Relaxed structures from a DFT study of these cases:
- tetrakis(dimethylamido)zirconium adsorbed on a full inhibitor layer of (dimethylamino)trimethylsilane (bound by SiMe3(NMe2) + H* → SiC3H9* + C2H7N; 3.0 per nm²) on hydroxylated monoclinic ZrO2(-111), with 4.5 bridging OH per nm²
- the reaction Zr(NMe2)4 → Zr(NMe2)3* + NMe2* (Zr(NMe2)4 = tetrakis(dimethylamido)zirconium) at a full inhibitor layer of (dimethylamino)trimethylsilane (bound by SiMe3(NMe2) + H* → SiC3H9* + C2H7N; 3.0 per nm²) on hydroxylated monoclinic ZrO2(-111), with 4.5 bridging OH per nm²
- the reaction O-[C3H9Si]* + Zr(NMe2)4 → O-Zr(NMe2)3* + [C3H9Si]NMe2 (Zr(NMe2)4 = tetrakis(dimethylamido)zirconium) at a full inhibitor layer of (dimethylamino)trimethylsilane (bound by SiMe3(NMe2) + H* → SiC3H9* + C2H7N; 3.0 per nm²) on hydroxylated monoclinic ZrO2(-111), with 4.5 bridging OH per nm²
- the reaction O-H* + Zr(NMe2)4 → O-Zr(NMe2)3* + HNMe2 (Zr(NMe2)4 = tetrakis(dimethylamido)zirconium) at a full inhibitor layer of (dimethylamino)trimethylsilane (bound by SiMe3(NMe2) + H* → SiC3H9* + C2H7N; 3.0 per nm²) on hydroxylated monoclinic ZrO2(-111), with 4.5 bridging OH per nm²
- tetrakis(dimethylamido)zirconium adsorbed on a full inhibitor layer of (dimethylamino)trimethylsilane (bound by SiMe3(NMe2) + H* → SiC3H9* + C2H7N; 3.0 per nm²), less one molecule per cell, on hydroxylated monoclinic ZrO2(-111), with 4.5 bridging OH per nm²
- the reaction O-H* + Zr(NMe2)4 → O-Zr(NMe2)3* + HNMe2 (Zr(NMe2)4 = tetrakis(dimethylamido)zirconium) at a full inhibitor layer of (dimethylamino)trimethylsilane (bound by SiMe3(NMe2) + H* → SiC3H9* + C2H7N; 3.0 per nm²), less one molecule per cell, on hydroxylated monoclinic ZrO2(-111), with 4.5 bridging OH per nm²
- the reaction Zr(NMe2)4 → Zr(NMe2)3* + NMe2* (Zr(NMe2)4 = tetrakis(dimethylamido)zirconium) at a full inhibitor layer of (dimethylamino)trimethylsilane (bound by SiMe3(NMe2) + H* → SiC3H9* + C2H7N; 3.0 per nm²), less one molecule per cell, on hydroxylated monoclinic ZrO2(-111), with 4.5 bridging OH per nm²
- the reaction O-[C3H9Si]* + Zr(NMe2)4 → O-Zr(NMe2)3* + [C3H9Si]NMe2 (Zr(NMe2)4 = tetrakis(dimethylamido)zirconium) at a full inhibitor layer of (dimethylamino)trimethylsilane (bound by SiMe3(NMe2) + H* → SiC3H9* + C2H7N; 3.0 per nm²), less one molecule per cell, on hydroxylated monoclinic ZrO2(-111), with 4.5 bridging OH per nm²

They can include metastable forms and reference structures, such as a clean host or a free molecule. Learned potentials proposed many of the starting structures, and made any amorphous part.

A slab (C20H68N4O78Si4Zr37), relaxed in r2SCAN+rVV10 with the first 45 atoms held:
211
Lattice="11.9703 0 0 -4.9808 11.1149 0 0 0 32.5" pbc="T T F"
H 0.136 2.003 6.001
H 6.455 5.707 6.001
H 0.808 9.414 6
H 7.439 2.711 6.131
H 1.79 6.416 6.131
H -3.862 10.115 6.135
O -0.314 2.757 6.399
O 6.005 6.461 6.4
O 0.357 10.167 6.4
O 7.946 3.331 6.665
O 2.297 7.037 6.664
O -3.355 10.739 6.665
O 10.665 0.424 7.316
O 5.014 4.129 7.315
O -0.636 7.834 7.316
O 4.149 0.677 7.63
O 8.146 0.699 7.563
Zr 9.684 2.355 7.648
O -1.501 4.382 7.631
O 2.496 4.404 7.561
Zr 4.033 6.059 7.648
O -3.155 8.109 7.562
O 4.819 8.087 7.63
Zr -1.617 9.764 7.648
Zr 3.741 2.632 8.046
Zr -1.91 6.337 8.046
Zr 4.411 10.042 8.046
Zr 6.226 0.108 8.101
Zr 0.575 3.813 8.1
Zr 6.894 7.518 8.101
O 1.751 2.014 8.175
O 8.07 5.719 8.178
O 2.42 9.424 8.178
Zr 0.501 0.4 8.405
Zr 6.821 4.106 8.405
Zr 1.17 7.811 8.405
O 5.89 2.14 8.743
O 0.24 5.845 8.743
O 6.559 9.55 8.743
O -0.659 2.231 9.026
O 5.661 5.936 9.027
O 0.01 9.641 9.027
O 8.57 3.07 9.241
O 2.919 6.775 9.241
O -2.731 10.48 9.241
O 3.793 3.032 9.985
O -1.861 6.713 9.992
O 4.478 10.436 9.986
O 6.682 0.179 10.307
O 1.025 3.89 10.303
O 7.354 7.6 10.317
O 0.25 0.314 10.544
O 6.57 4.029 10.535
O 0.911 7.728 10.542
Zr 5.552 2.038 10.85
Zr -0.098 5.734 10.856
Zr 6.223 9.439 10.859
O 4.252 0.475 11.028
O -1.407 4.165 11.049
O 4.911 7.875 11.02
Zr -0.254 2.322 11.142
Zr 6.048 6.039 11.131
Zr 0.395 9.741 11.157
Zr 8.619 3.537 11.273
Zr 2.958 7.251 11.274
Zr -2.677 10.974 11.257
O 9.764 1.721 11.449
O 4.103 5.456 11.435
O -1.565 9.142 11.407
Zr 8.427 0.156 11.574
Zr 2.766 3.883 11.596
Zr -2.868 7.568 11.596
O 1.819 1.883 11.888
O 8.103 5.559 11.908
O 2.458 9.278 11.894
O 7.302 1.984 12.065
O 1.642 5.697 12.073
O -3.994 9.4 12.108
O 4.568 2.995 12.428
O -1.114 6.626 12.459
O 5.181 10.264 12.456
O -0.141 2.876 13.13
O 6.16 6.604 13.155
O 0.426 10.185 13.17
O -2.282 11.082 13.392
O 8.93 3.625 13.465
O 3.29 7.339 13.469
O 8.13 0.056 13.691
O 2.479 3.791 13.721
O -3.188 7.475 13.719
O 0.194 0.23 14.025
Zr 2.182 9.187 14.037
Zr 1.571 1.745 14.072
Zr 7.862 5.469 14.059
O 0.901 7.625 14.324
Zr -3.557 9.536 14.306
Zr 7.7 2.011 14.377
Zr 4.584 3.328 14.383
Zr 2.081 5.797 14.426
Zr -1.094 7.005 14.422
Zr 5.249 10.739 14.396
O 5.701 1.471 14.474
O 6.617 3.87 14.462
Zr -1.227 3.586 14.615
O 0.097 5.201 14.656
Zr 5.09 7.303 14.665
Zr -0.637 11.006 14.724
O 6.509 8.985 14.832
O 9.841 1.655 14.876
O 4.189 5.381 14.892
O -1.512 8.992 14.909
O 3.359 1.834 15.144
O -2.362 5.407 15.138
O 3.998 9.122 15.089
O 0.427 2.623 15.691
O 6.737 6.286 15.739
O 1.146 10.15 15.701
O -2.996 10.856 15.895
H 1.651 10.882 16.105
H 0.948 3.114 16.335
O 7.624 1.549 16.376
O 2.111 6.169 16.417
H -0.609 7.847 16.79
H 10.763 0.272 16.949
H -1.007 6.09 16.972
H 6.125 3.352 17.062
H 4.536 4.204 17.067
H 4.383 10.258 17.063
H 9.241 3.881 17.17
H -1.261 2.87 17.301
Si 6.36 5.861 17.297
H 4.154 7.048 17.27
C -0.498 6.95 17.415
C 9.852 0.017 17.508
C 5.549 4.181 17.485
Si -2.775 10.935 17.52
H 4.588 0.657 17.555
Si 8.679 1.487 17.624
C 9.714 3.058 17.716
H 5.473 8.163 17.719
H 2.125 8.96 17.709
H -0.421 9.997 17.658
H 8.785 6.011 17.83
Si 1.315 6.622 17.766
C 5.102 7.14 17.815
H -3.175 8.534 17.856
C -0.947 10.908 17.948
H 0.498 1.572 18.017
H 2.139 2.25 17.951
H 7.298 9.448 18.048
C 1.542 1.392 18.274
H -1.031 7.183 18.342
C -3.603 9.448 18.276
C 7.862 5.939 18.407
C 1.961 8.223 18.499
H 5.207 10.823 18.502
H 5.436 3.973 18.555
H 9.864 3.416 18.738
H 0.91 4.344 18.701
H 4.838 6.99 18.867
H 7.932 5.056 19.046
C 1.439 5.245 19.029
H -0.882 10.991 19.041
H 7.089 0.362 19.126
H 7.809 6.818 19.052
H 2.884 8.113 19.067
C 7.687 1.276 19.192
H 2.483 4.968 19.2
H 1.201 8.634 19.173
H 1.617 1.332 19.366
H 6.998 2.109 19.351
H -3.481 9.415 19.363
H 4.533 2.105 19.791
H 1.009 5.545 19.989
H 8.33 1.195 20.073
H 11.19 1.155 20.142
H -2.182 7.688 20.333
H 3.108 2.745 20.62
H 6.607 10.607 20.596
C 4.07 2.253 20.778
H -0.883 8.785 20.825
H 5.695 0.018 20.937
C 11.411 0.494 20.996
C -1.75 8.227 21.19
H 4.72 2.942 21.341
H 0.271 3.025 21.395
H 7.529 7.972 21.355
N 3.889 1.007 21.48
H 10.502 0.458 21.619
N 0.587 0.961 21.736
C 5.137 0.353 21.822
N -2.711 9.118 21.793
H -1.393 7.468 21.902
C 0.401 2.312 22.224
C 8.055 8.428 22.209
Zr -2.664 11.111 22.306
H 5.799 1.012 22.404
H -0.031 10.578 22.443
H 7.349 9.125 22.682
H 1.271 2.641 22.804
H -0.479 2.399 22.88
H 8.262 7.629 22.936
H 3.527 2.056 24.235
N 2.558 0.198 24.355
H -3.317 9.475 24.842
C 3.16 1.35 24.986
C -2.865 10.343 25.33
H 4.016 1.069 25.62
H 2.447 1.888 25.631
H -2.032 9.973 25.949
H -3.615 10.765 26.018

A slab (C20H68N4O78Si4Zr37), relaxed in r2SCAN+rVV10 with the first 45 atoms held:
211
Lattice="11.9703 0 0 -4.9808 11.1149 0 0 0 32.5" pbc="T T F"
H 0.136 2.003 6.001
H 6.455 5.707 6.001
H 0.808 9.414 6
H 7.439 2.711 6.131
H 1.79 6.416 6.131
H -3.862 10.115 6.135
O -0.314 2.757 6.399
O 6.005 6.461 6.4
O 0.357 10.167 6.4
O 7.946 3.331 6.665
O 2.297 7.037 6.664
O -3.355 10.739 6.665
O 10.665 0.424 7.316
O 5.014 4.129 7.315
O -0.636 7.834 7.316
O 4.149 0.677 7.63
O 8.146 0.699 7.563
Zr 9.684 2.355 7.648
O -1.501 4.382 7.631
O 2.496 4.404 7.561
Zr 4.033 6.059 7.648
O -3.155 8.109 7.562
O 4.819 8.087 7.63
Zr -1.617 9.764 7.648
Zr 3.741 2.632 8.046
Zr -1.91 6.337 8.046
Zr 4.411 10.042 8.046
Zr 6.226 0.108 8.101
Zr 0.575 3.813 8.1
Zr 6.894 7.518 8.101
O 1.751 2.014 8.175
O 8.07 5.719 8.178
O 2.42 9.424 8.178
Zr 0.501 0.4 8.405
Zr 6.821 4.106 8.405
Zr 1.17 7.811 8.405
O 5.89 2.14 8.743
O 0.24 5.845 8.743
O 6.559 9.55 8.743
O -0.659 2.231 9.026
O 5.661 5.936 9.027
O 0.01 9.641 9.027
O 8.57 3.07 9.241
O 2.919 6.775 9.241
O -2.731 10.48 9.241
O 3.793 3.036 9.985
O -1.859 6.718 9.992
O 4.48 10.446 9.98
O 6.68 0.181 10.303
O 1.026 3.892 10.304
O 7.355 7.597 10.315
O 0.25 0.315 10.544
O 6.571 4.032 10.535
O 0.909 7.726 10.541
Zr 5.552 2.042 10.85
Zr -0.099 5.733 10.86
Zr 6.223 9.438 10.854
O 4.25 0.478 11.023
O -1.409 4.165 11.04
O 4.91 7.873 11.009
Zr -0.251 2.323 11.148
Zr 6.047 6.04 11.133
Zr 0.396 9.739 11.145
Zr 8.621 3.541 11.273
Zr 2.959 7.251 11.271
Zr -2.678 10.98 11.258
O 4.103 5.457 11.44
O -1.561 9.145 11.418
O 9.771 1.723 11.465
Zr 8.424 0.159 11.565
Zr 2.764 3.882 11.601
Zr -2.866 7.568 11.595
O 1.821 1.887 11.889
O 8.103 5.561 11.914
O 2.46 9.28 11.885
O 7.306 1.991 12.06
O 1.642 5.697 12.077
O -3.993 9.397 12.098
O 4.571 3 12.428
O 5.158 10.243 12.439
O -1.123 6.62 12.467
O -0.119 2.928 13.129
O 6.162 6.618 13.156
O 0.443 10.207 13.153
O -2.283 11.088 13.396
O 8.945 3.629 13.472
O 3.291 7.345 13.467
O 8.138 0.068 13.683
O 2.481 3.787 13.729
O -3.181 7.493 13.724
O 0.172 0.248 13.917
Zr 2.198 9.189 14.03
Zr 1.575 1.747 14.086
Zr 7.867 5.48 14.065
O 0.88 7.65 14.271
Zr -3.574 9.558 14.288
Zr 7.716 2.021 14.38
Zr 4.588 3.333 14.383
Zr 2.074 5.806 14.424
Zr -1.1 7.032 14.429
Zr 5.25 10.749 14.368
O 5.725 1.483 14.459
O 6.626 3.879 14.461
Zr -1.216 3.596 14.615
O 0.1 5.228 14.673
Zr 5.083 7.309 14.667
Zr -0.598 11.021 14.686
O 6.501 9.008 14.825
O 9.85 1.659 14.906
O 4.19 5.381 14.883
O -1.55 9.047 14.954
O 3.387 1.811 15.128
O -2.359 5.421 15.145
O 4.002 9.136 15.085
O 0.434 2.639 15.694
O 6.739 6.297 15.733
O 1.161 10.153 15.689
O -3.219 10.963 15.884
H 1.667 10.887 16.09
O 7.605 1.535 16.374
H 0.32 1.999 16.404
O 2.157 6.336 16.372
H -0.556 7.938 16.735
H -0.974 6.181 16.931
H 10.631 0.134 17.001
H 6.1 3.379 17.034
H 4.513 4.234 17.055
H 9.192 3.847 17.244
H 4.156 7.075 17.234
Si 6.353 5.878 17.292
H 4.238 10.189 17.256
H 10.659 2.867 17.433
C -0.466 7.045 17.369
H 4.412 0.803 17.459
C 5.526 4.203 17.471
H -0.463 10.137 17.47
Si -2.875 10.903 17.486
H -3.109 8.458 17.581
C 4.757 11.081 17.619
Si 8.597 1.462 17.669
Si 1.341 6.703 17.737
H 5.481 8.196 17.652
C 9.644 3.023 17.806
H 8.777 5.945 17.818
C 5.105 7.177 17.779
H 2.067 9.06 17.807
C -1.033 10.996 17.832
H 7.336 9.257 17.961
H 1.741 2.185 18.057
C -3.555 9.294 18.127
H -1.014 7.293 18.282
C 1.351 1.229 18.415
H 0.257 1.258 18.379
C 7.854 5.92 18.4
H 5.417 3.978 18.538
H 0.918 4.391 18.502
C 1.962 8.27 18.555
H 5.13 10.849 18.622
H 9.747 3.376 18.836
H 4.836 7.06 18.831
C 1.448 5.255 18.913
H -0.891 11.018 18.919
H 7.885 5.04 19.045
H 7.852 6.8 19.046
H 6.955 0.352 19.149
H 2.488 4.958 19.077
H 2.912 8.161 19.077
C 7.535 1.279 19.197
H -3.37 9.133 19.191
H 6.826 2.105 19.287
H 1.217 8.605 19.285
H 1.622 1.15 19.472
H 1.007 5.488 19.886
H 8.139 1.249 20.108
H -1.676 6.111 20.106
H 6.267 8.583 20.266
H 4.606 5.32 20.385
H -1.482 8.597 20.364
H 6.544 10.303 20.545
H 4.962 9.581 20.921
H 6.61 3.837 21.006
C 6.051 9.41 20.96
C -1.968 6.101 21.167
H 4.443 6.871 21.23
H 9.378 5.214 21.315
C 4.759 5.83 21.35
C -1.84 8.476 21.399
N -2.675 7.303 21.551
H -2.391 9.381 21.668
N 6.132 5.756 21.79
H -1.05 5.965 21.76
C 6.567 4.387 21.96
H -0.946 8.421 22.039
H 4.072 5.356 22.069
N 6.511 9.099 22.296
H 7.568 4.345 22.406
Zr 7.414 7.262 22.412
H 5.896 3.826 22.63
H 6.774 11.091 22.953
C 6.26 10.161 23.239
H 5.187 10.395 23.312
H 6.612 9.872 24.23
N 7.802 6.949 24.403
H -2.118 7.369 24.437
H 5.786 6.432 24.71
C -2.915 7.057 25.115
C 6.724 6.513 25.269
H -2.621 6.099 25.569
H 6.93 5.529 25.718
H -2.976 7.793 25.931
H 6.558 7.221 26.095

A slab (C20H68N4O78Si4Zr37), relaxed in r2SCAN+rVV10 with the first 45 atoms held:
211
Lattice="11.9703 0 0 -4.9808 11.1149 0 0 0 32.5" pbc="T T F"
H 0.136 2.003 6.001
H 6.455 5.707 6.001
H 0.808 9.414 6
H 7.439 2.711 6.131
H 1.79 6.416 6.131
H -3.862 10.115 6.135
O -0.314 2.757 6.399
O 6.005 6.461 6.4
O 0.357 10.167 6.4
O 7.946 3.331 6.665
O 2.297 7.037 6.664
O -3.355 10.739 6.665
O 10.665 0.424 7.316
O 5.014 4.129 7.315
O -0.636 7.834 7.316
O 4.149 0.677 7.63
O 8.146 0.699 7.563
Zr 9.684 2.355 7.648
O -1.501 4.382 7.631
O 2.496 4.404 7.561
Zr 4.033 6.059 7.648
O -3.155 8.109 7.562
O 4.819 8.087 7.63
Zr -1.617 9.764 7.648
Zr 3.741 2.632 8.046
Zr -1.91 6.337 8.046
Zr 4.411 10.042 8.046
Zr 6.226 0.108 8.101
Zr 0.575 3.813 8.1
Zr 6.894 7.518 8.101
O 1.751 2.014 8.175
O 8.07 5.719 8.178
O 2.42 9.424 8.178
Zr 0.501 0.4 8.405
Zr 6.821 4.106 8.405
Zr 1.17 7.811 8.405
O 5.89 2.14 8.743
O 0.24 5.845 8.743
O 6.559 9.55 8.743
O -0.659 2.231 9.026
O 5.661 5.936 9.027
O 0.01 9.641 9.027
O 8.57 3.07 9.241
O 2.919 6.775 9.241
O -2.731 10.48 9.241
O 3.793 3.032 9.985
O -1.862 6.713 9.992
O 4.477 10.434 9.987
O 6.682 0.178 10.308
O 1.025 3.89 10.303
O 7.354 7.6 10.317
O 0.249 0.313 10.545
O 6.569 4.028 10.536
O 0.911 7.728 10.542
Zr 5.553 2.038 10.85
Zr -0.098 5.734 10.856
Zr 6.223 9.44 10.859
O 4.251 0.475 11.028
O -1.407 4.165 11.049
O 4.912 7.875 11.022
Zr -0.255 2.323 11.14
Zr 6.049 6.039 11.131
Zr 0.395 9.741 11.158
Zr 8.619 3.537 11.273
Zr 2.959 7.252 11.275
Zr -2.676 10.973 11.257
O 9.763 1.721 11.448
O 4.104 5.456 11.436
O -1.566 9.142 11.408
Zr 8.426 0.155 11.576
Zr 2.767 3.883 11.595
Zr -2.868 7.567 11.597
O 1.819 1.882 11.887
O 8.103 5.558 11.907
O 2.458 9.278 11.896
O 7.301 1.983 12.065
O 1.643 5.697 12.072
O -3.994 9.4 12.11
O 4.569 2.995 12.428
O -1.114 6.627 12.458
O 5.184 10.268 12.458
O -0.142 2.87 13.129
O 6.16 6.602 13.155
O 0.426 10.183 13.173
O -2.285 11.083 13.393
O 8.928 3.623 13.465
O 3.291 7.34 13.469
O 8.13 0.056 13.693
O 2.478 3.791 13.718
O -3.19 7.472 13.72
O 0.199 0.229 14.048
Zr 2.18 9.187 14.039
Zr 1.572 1.748 14.067
Zr 7.862 5.468 14.059
O 0.903 7.622 14.326
Zr -3.554 9.534 14.31
Zr 7.698 2.01 14.38
Zr 4.584 3.328 14.382
Zr 2.082 5.796 14.424
Zr -1.093 7.001 14.421
Zr 5.248 10.738 14.399
O 5.699 1.471 14.481
O 6.616 3.869 14.462
Zr -1.227 3.582 14.615
O 0.098 5.197 14.651
Zr 5.091 7.302 14.665
Zr -0.642 11.006 14.728
O 6.51 8.983 14.835
O 9.841 1.653 14.881
O 4.189 5.38 14.892
O -1.507 8.986 14.897
O 3.356 1.837 15.144
O -2.361 5.402 15.138
O 3.997 9.121 15.091
O 0.43 2.627 15.692
O 6.738 6.284 15.739
O 1.138 10.147 15.708
O -2.963 10.836 15.907
H 1.644 10.877 16.113
H 0.955 3.135 16.318
O 7.624 1.555 16.378
O 2.111 6.158 16.416
H -0.596 7.859 16.775
H -1.009 6.101 16.938
H 10.753 0.264 16.957
H 6.13 3.351 17.07
H 4.542 4.203 17.062
H 4.37 10.255 17.066
H 9.253 3.881 17.184
H -1.255 2.858 17.298
Si 6.364 5.86 17.298
H 4.157 7.039 17.276
C -0.5 6.956 17.393
C 9.84 0.011 17.515
C 5.551 4.181 17.487
Si -2.772 10.924 17.535
H 4.573 0.676 17.577
Si 8.677 1.488 17.628
C 9.724 3.051 17.722
H 5.473 8.163 17.714
H 2.136 8.939 17.728
H -0.41 10.019 17.72
H 8.789 6.015 17.822
Si 1.306 6.61 17.76
C 5.107 7.139 17.818
H -3.178 8.522 17.895
H 0.471 1.542 17.987
H 2.104 2.24 17.985
H 7.294 9.445 18.04
C -0.95 10.929 17.988
C 1.507 1.371 18.278
H -1.043 7.183 18.315
C -3.612 9.444 18.291
C 7.87 5.931 18.404
C 1.957 8.197 18.511
H 5.195 10.814 18.507
H 5.43 3.975 18.557
H 9.883 3.401 18.746
H 0.868 4.329 18.666
H 4.849 6.994 18.871
H 7.947 5.037 19.026
C 1.398 5.222 19.013
H 7.045 0.404 19.128
H 7.819 6.799 19.064
H 2.873 8.077 19.089
H -0.891 11.038 19.079
C 7.678 1.294 19.195
H 2.436 4.935 19.206
H 1.193 8.609 19.179
H 1.544 1.295 19.37
H 7.022 2.152 19.36
H -3.511 9.434 19.381
H 4.645 2.133 19.881
H 0.95 5.519 19.965
H 8.318 1.185 20.076
H 11.117 1.169 20.133
H -1.864 7.98 20.257
H 3.075 2.696 20.46
C 4.051 2.329 20.785
H -0.697 9.197 20.797
H 6.383 10.668 20.814
C 11.293 0.615 21.067
H 0.427 3.08 21.082
C -1.503 8.541 21.133
H 5.86 0.37 21.292
H 4.553 3.142 21.336
H 7.801 7.986 21.344
N 3.91 1.143 21.596
H 10.406 0.756 21.703
N 0.527 1.061 21.721
N -2.559 9.311 21.741
H -1.078 7.804 21.834
C 0.512 2.482 22.002
C 5.184 0.673 22.104
C -3.663 8.486 22.185
Zr 2.261 0.157 22.334
H 1.442 2.793 22.5
H 5.701 1.442 22.698
H -0.319 2.765 22.666
H 7.551 9.092 22.703
H 0.066 10.914 22.754
H -3.339 7.704 22.889
N 2.321 0.113 24.408
H -1.246 9.674 24.451
H 0.883 1.606 24.743
C -1.789 10.332 25.136
C 1.55 0.945 25.303
H -1.043 10.876 25.738
H -2.354 9.688 25.827
H 2.194 1.577 25.935
H 0.925 0.344 25.981

A slab (C12H44O78Si4Zr36), relaxed in r2SCAN+rVV10 with the first 45 atoms held:
174
Lattice="11.9703 0 0 -4.9808 11.1149 0 0 0 27.5" pbc="T T F"
H 0.136 2.003 6.001
H 6.455 5.707 6.001
H 0.808 9.414 6
H 7.439 2.711 6.131
H 1.79 6.416 6.131
H -3.862 10.115 6.135
O -0.314 2.757 6.399
O 6.005 6.461 6.4
O 0.357 10.167 6.4
O 7.946 3.331 6.665
O 2.297 7.037 6.664
O -3.355 10.739 6.665
O 10.665 0.424 7.316
O 5.014 4.129 7.315
O -0.636 7.834 7.316
O 4.149 0.677 7.63
O 8.146 0.699 7.563
Zr 9.684 2.355 7.648
O -1.501 4.382 7.631
O 2.496 4.404 7.561
Zr 4.033 6.059 7.648
O -3.155 8.109 7.562
O 4.819 8.087 7.63
Zr -1.617 9.764 7.647
Zr 3.741 2.632 8.046
Zr -1.91 6.337 8.046
Zr 4.411 10.042 8.046
Zr 6.226 0.108 8.101
Zr 0.575 3.813 8.1
Zr 6.894 7.518 8.101
O 1.751 2.014 8.175
O 8.07 5.719 8.178
O 2.42 9.424 8.178
Zr 0.501 0.4 8.405
Zr 6.821 4.106 8.405
Zr 1.17 7.811 8.405
O 5.89 2.14 8.743
O 0.24 5.845 8.743
O 6.559 9.55 8.743
O -0.659 2.231 9.026
O 5.661 5.936 9.027
O 0.01 9.641 9.027
O 8.57 3.07 9.241
O 2.919 6.775 9.241
O -2.731 10.48 9.241
O 3.793 3.032 9.985
O -1.861 6.714 9.992
O 4.479 10.437 9.985
O 6.681 0.18 10.306
O 1.026 3.891 10.304
O 7.355 7.599 10.317
O 0.25 0.314 10.545
O 6.57 4.029 10.536
O 0.91 7.727 10.542
Zr 5.552 2.039 10.85
Zr -0.098 5.734 10.857
Zr 6.224 9.439 10.858
O 4.251 0.475 11.029
O -1.407 4.165 11.048
O 4.912 7.875 11.018
Zr -0.254 2.323 11.143
Zr 6.049 6.039 11.131
Zr 0.395 9.74 11.153
Zr 8.619 3.538 11.273
Zr 2.959 7.251 11.272
Zr -2.677 10.973 11.258
O 4.104 5.456 11.436
O -1.564 9.142 11.409
O 9.764 1.722 11.451
Zr 8.427 0.157 11.571
Zr 2.767 3.883 11.596
Zr -2.868 7.569 11.597
O 1.819 1.882 11.89
O 8.104 5.56 11.909
O 2.459 9.278 11.889
O 7.302 1.985 12.064
O 1.643 5.698 12.074
O -3.994 9.399 12.107
O 4.568 2.996 12.429
O -1.114 6.626 12.461
O 5.178 10.261 12.453
O -0.141 2.881 13.131
O 6.162 6.607 13.154
O 0.43 10.187 13.166
O -2.284 11.081 13.399
O 8.931 3.625 13.467
O 3.294 7.343 13.467
O 8.131 0.057 13.686
O 2.477 3.789 13.723
O -3.185 7.478 13.722
O 0.192 0.232 14.013
Zr 2.189 9.188 14.033
Zr 1.568 1.746 14.072
Zr 7.863 5.47 14.059
O 0.9 7.628 14.313
Zr -3.558 9.539 14.312
Zr 7.703 2.01 14.376
Zr 4.583 3.327 14.383
Zr 2.081 5.8 14.421
Zr -1.092 7.01 14.423
Zr 5.249 10.74 14.391
O 5.702 1.473 14.472
O 6.618 3.869 14.461
Zr -1.226 3.587 14.618
O 0.099 5.204 14.662
Zr 5.091 7.306 14.664
Zr -0.626 11.006 14.715
O 6.506 8.986 14.83
O 9.841 1.654 14.88
O 4.189 5.381 14.886
O -1.512 9 14.919
O 3.356 1.827 15.143
O -2.36 5.409 15.138
O 4 9.128 15.092
O 0.425 2.621 15.698
O 6.739 6.284 15.736
O 1.157 10.148 15.692
O -3.051 10.844 15.921
H 1.662 10.88 16.097
H 0.947 3.127 16.329
O 7.616 1.528 16.37
O 2.118 6.187 16.406
H -0.608 7.867 16.799
H 10.717 0.239 16.973
H 6.113 3.359 17.048
H 4.53 4.221 17.045
H -1.001 6.108 16.966
H 9.229 3.869 17.159
H 4.355 10.226 17.192
H 10.683 2.838 17.287
Si 6.361 5.862 17.294
H 4.165 7.065 17.261
H 4.567 0.746 17.428
C -0.492 6.965 17.416
C 5.537 4.186 17.475
Si -2.761 10.936 17.529
C 9.824 0.014 17.573
Si 8.646 1.483 17.638
H -0.369 10.09 17.602
C 9.695 3.046 17.71
H 5.496 8.172 17.694
H 2.131 8.97 17.702
H 8.785 6.003 17.818
Si 1.323 6.635 17.758
C 5.115 7.154 17.805
H -3.093 8.521 17.848
C -0.916 10.993 17.879
H 2.075 2.245 17.978
H 0.466 1.511 18.121
H 7.395 9.404 18.215
C 1.527 1.364 18.323
H -1.023 7.185 18.347
C -3.488 9.418 18.331
C 7.865 5.926 18.4
H 5.412 3.967 18.541
C 1.97 8.232 18.492
H 5.213 10.889 18.575
H 9.86 3.413 18.727
H 0.9 4.359 18.675
H 4.85 7.022 18.858
H 4.197 0.008 18.958
H 7.937 5.032 19.023
C 1.443 5.249 19.009
H 7.821 6.794 19.06
H 2.896 8.123 19.056
H 7.05 0.382 19.168
C 7.628 1.31 19.196
H 2.484 4.957 19.172
H 1.214 8.641 19.171
H 6.921 2.135 19.305
H 1.661 1.309 19.408
H -3.26 9.351 19.398
H 1.022 5.543 19.974
H 8.258 1.283 20.089
